Relaxed crystal structures

K2MgBr2Cl2 (I4/mmm), relaxed in r2SCAN+rVV10:
{"group": "I4/mmm", "cell": {"a": 4.911, "c": 16.357}, "sites": [["K", "4e", 0, 0, 0.3621], ["Mg", "2a", 0, 0, 0], ["Br", "4e", 0, 0, 0.1638], ["Cl", "4c", 0, 0.5, 0]]}

KClO4 (F-43m), relaxed in r2SCAN+rVV10:
{"group": "F-43m", "cell": {"a": 7.366}, "sites": [["K", "4b", 0.5, 0.5, 0.5], ["Cl", "4a", 0, 0, 0], ["O", "16e", 0.1136, 0.1136, 0.1136]]}

KCaCl3 (Pm-3m), relaxed in r2SCAN+rVV10:
{"group": "Pm-3m", "cell": {"a": 5.315}, "sites": [["K", "1a", 0, 0, 0], ["Ca", "1b", 0.5, 0.5, 0.5], ["Cl", "3c", 0, 0.5, 0.5]]}

KH3ClF3 (R3), relaxed in r2SCAN+rVV10:
{"group": "R3", "cell": {"a": 7.101, "c": 8.563}, "sites": [["K", "3a", 0, 0, 0], ["Cl", "3a", 0, 0, 0.3754], ["F", "9b", 0.0608, 0.4233, 0.4408], ["H", "9b", 0.0498, 0.2838, 0.4227]]}

KH4ClF4 (I-42m), relaxed in r2SCAN+rVV10:
{"group": "I-42m", "cell": {"a": 6.996, "c": 6.637}, "sites": [["K", "2a", 0, 0, 0], ["H", "8i", 0.18, 0.18, 0.3832], ["Cl", "2b", 0, 0, 0.5], ["F", "8i", 0.2381, 0.2381, 0.8067]]}

KH4ClF4 (P2), relaxed in r2SCAN+rVV10:
{"group": "P2", "cell": {"a": 4.426, "b": 4.452, "c": 7.675, "beta": 97.04}, "sites": [["K", "1a", 0, 0, 0], ["Cl", "1d", 0.5, 0.3869, 0.5], ["F", "2e", 0.0462, 0.5051, 0.2009], ["F", "2e", 0.5487, 1.0007, 0.2026], ["H", "2e", 0.1832, 0.4938, 0.3072], ["H", "2e", 0.5603, 0.1188, 0.3082]]}

KH4ClF4 (R3), relaxed in r2SCAN+rVV10:
{"group": "R3", "cell": {"a": 7.097, "c": 10.178}, "sites": [["K", "3a", 0, 0, 0], ["Cl", "3a", 0, 0, 0.4625], ["F", "3a", 0, 0, 0.7442], ["H", "3a", 0, 0, 0.6502], ["F", "9b", 0.2784, 0.2465, 0.199], ["H", "9b", 0.303, 0.387, 0.1731]]}

KH4ClF4 (C2), relaxed in r2SCAN+rVV10:
{"group": "C2", "cell": {"a": 9.715, "b": 4.54, "c": 6.585, "beta": 121.69}, "sites": [["K", "2a", 0, 0, 0], ["Cl", "2b", 0, 0.8802, 0.5], ["F", "4c", 0.1521, 0.4821, 0.274], ["F", "4c", 0.3204, -0.0842, 0.1517], ["H", "4c", 0.2666, 0.4825, 0.3435], ["H", "4c", 0.3912, 0.0512, 0.2734]]}

KH4ClF4 (C2), relaxed in r2SCAN+rVV10:
{"group": "C2", "cell": {"a": 9.61, "b": 3.966, "c": 7.439, "beta": 117.89}, "sites": [["K", "2a", 0, 0, 0], ["Cl", "2b", 0, 0.8959, 0.5], ["F", "4c", 0.1644, 0.4981, 0.2716], ["F", "4c", 0.3496, 0.9702, 0.1401], ["H", "4c", 0.2764, 0.4901, 0.3535], ["H", "4c", 0.4128, 0.0698, 0.2706]]}

KH4ClF4 (I41/a), relaxed in r2SCAN+rVV10:
{"group": "I4_1/a", "origin": 1, "cell": {"a": 6.995, "c": 12.221}, "sites": [["K", "4b", 0, 0, 0.5], ["Cl", "4a", 0, 0, 0], ["F", "16f", 0.3084, 0.2109, 0.1005], ["H", "16f", 0.2022, 0.1452, 0.0677]]}

KH4ClF4 (P4/nbm), relaxed in r2SCAN+rVV10:
{"group": "P4/nbm", "origin": 1, "cell": {"a": 6.253, "c": 7.412}, "sites": [["K", "2a", 0, 0, 0], ["Cl", "2d", 0, 0.5, 0.5], ["F", "8m", 0.2116, 0.7116, 0.2012], ["H", "8m", 0.1471, 0.6471, 0.3055]]}
